Relaxed crystal structures

KCoVO4 (I-4), relaxed in r2SCAN+U:
{"group": "I-4", "cell": {"a": 5.598, "c": 8.026}, "sites": [["Co", "2a", 0, 0, 0], ["K", "2b", 0, 0, 0.5], ["V", "2c", 0, 0.5, 0.25], ["O", "8g", 0.1086, 0.2718, 0.1299]]}

CoThV2O8 (I-4m2), relaxed in r2SCAN+U:
{"group": "I-4m2", "cell": {"a": 7.055, "c": 6.433}, "sites": [["Co", "2a", 0, 0, 0], ["V", "2b", 0, 0, 0.5], ["Th", "2c", 0, 0.5, 0.25], ["V", "2d", 0, 0.5, 0.75], ["O", "8i", 0, 0.1843, 0.3303], ["O", "8i", 0, 0.3104, 0.9187]]}

Co3V2O7(OH)2 (P-3m1), relaxed in r2SCAN+U:
{"group": "P-3m1", "cell": {"a": 5.957, "c": 7.052}, "sites": [["Co", "3e", 0.5, 0, 0], ["V", "2c", 0, 0, 0.2487], ["O", "2d", "1/3", "2/3", 0.1448], ["O", "6i", 0.8441, 0.1559, 0.1685], ["O", "1b", 0, 0, 0.5], ["H", "2d", "1/3", "2/3", 0.2811]]}

CoV2O5F2 (Pnc2), relaxed in r2SCAN+U:
{"group": "Pnc2", "cell": {"a": 8.781, "b": 5.347, "c": 5.744}, "sites": [["Co", "2b", 0.5, 0, 0.841], ["V", "4c", 0.1894, 0.1057, 1.0454], ["O", "4c", 0.1797, 0.1393, 0.3577], ["O", "4c", 0.288, 0.8775, 0.9335], ["O", "2a", 0, 0, 1.015], ["F", "4c", 0.4172, 0.2558, 0.1035]]}

CoV2O5F2 (C2/c), relaxed in r2SCAN+U:
{"group": "C2/c", "cell": {"a": 17.808, "b": 5.023, "c": 5.765, "beta": 96.95}, "sites": [["Co", "4d", 0.25, 0.25, 0.5], ["V", "8f", 0.0907, 0.1691, 0.2562], ["O", "8f", 0.0818, 0.091, 0.946], ["O", "8f", 0.146, 0.401, 0.3756], ["O", "4e", 0, 0.3182, 0.25], ["F", "8f", 0.205, 0.9874, 0.2364]]}

CoVO3F (P21/m), relaxed in r2SCAN+U:
{"group": "P2_1/m", "cell": {"a": 7.42, "b": 3.175, "c": 7.424, "beta": 122.88}, "sites": [["Co", "2e", 0.1614, 0.75, 0.9571], ["V", "2e", 0.6161, 0.25, 0.35], ["O", "2e", 0.3716, 0.25, 0.1183], ["O", "2e", 0.7917, 0.25, 0.2821], ["O", "2e", 0.3619, 0.25, 0.5273], ["F", "2e", 0.9486, 0.25, 0.8389]]}

CoV2O5F2 (C2/m), relaxed in r2SCAN+U:
{"group": "C2/m", "cell": {"a": 9.564, "b": 3.407, "c": 7.087, "beta": 96.44}, "sites": [["Co", "2a", 0, 0, 0], ["V", "4i", 0.1554, 0.5, 0.6623], ["O", "4i", 0.0864, 0.5, 0.8664], ["O", "4i", 0.1982, 0, 0.6115], ["O", "2d", 0, 0.5, 0.5], ["F", "4i", 0.1508, 0, 0.207]]}

CoVO3F (Pc), relaxed in r2SCAN+U:
{"group": "Pc", "cell": {"a": 4.525, "b": 5.539, "c": 4.969, "beta": 90.55}, "sites": [["Co", "2a", 0.5, 0.6529, 0.25], ["V", "2a", 0.0342, 0.1349, 0.3069], ["O", "2a", 0.2321, 0.109, 0.9351], ["O", "2a", 0.788, 0.1181, 0.572], ["O", "2a", 0.2613, 0.3669, 0.3977], ["F", "2a", 0.7557, 0.3656, 0.0991]]}

CoVO3F (Pc), relaxed in r2SCAN+U:
{"group": "Pc", "cell": {"a": 5.978, "b": 4.687, "c": 5.443, "beta": 122.95}, "sites": [["Co", "2a", 0, 0.7577, 0], ["V", "2a", 0.4609, 0.7497, 0.923], ["O", "2a", 0.165, 0.0784, 0.285], ["O", "2a", 0.625, 0.0539, 0.3072], ["O", "2a", 0.3666, 0.4557, 0.698], ["F", "2a", 0.8327, 0.4222, 0.7168]]}
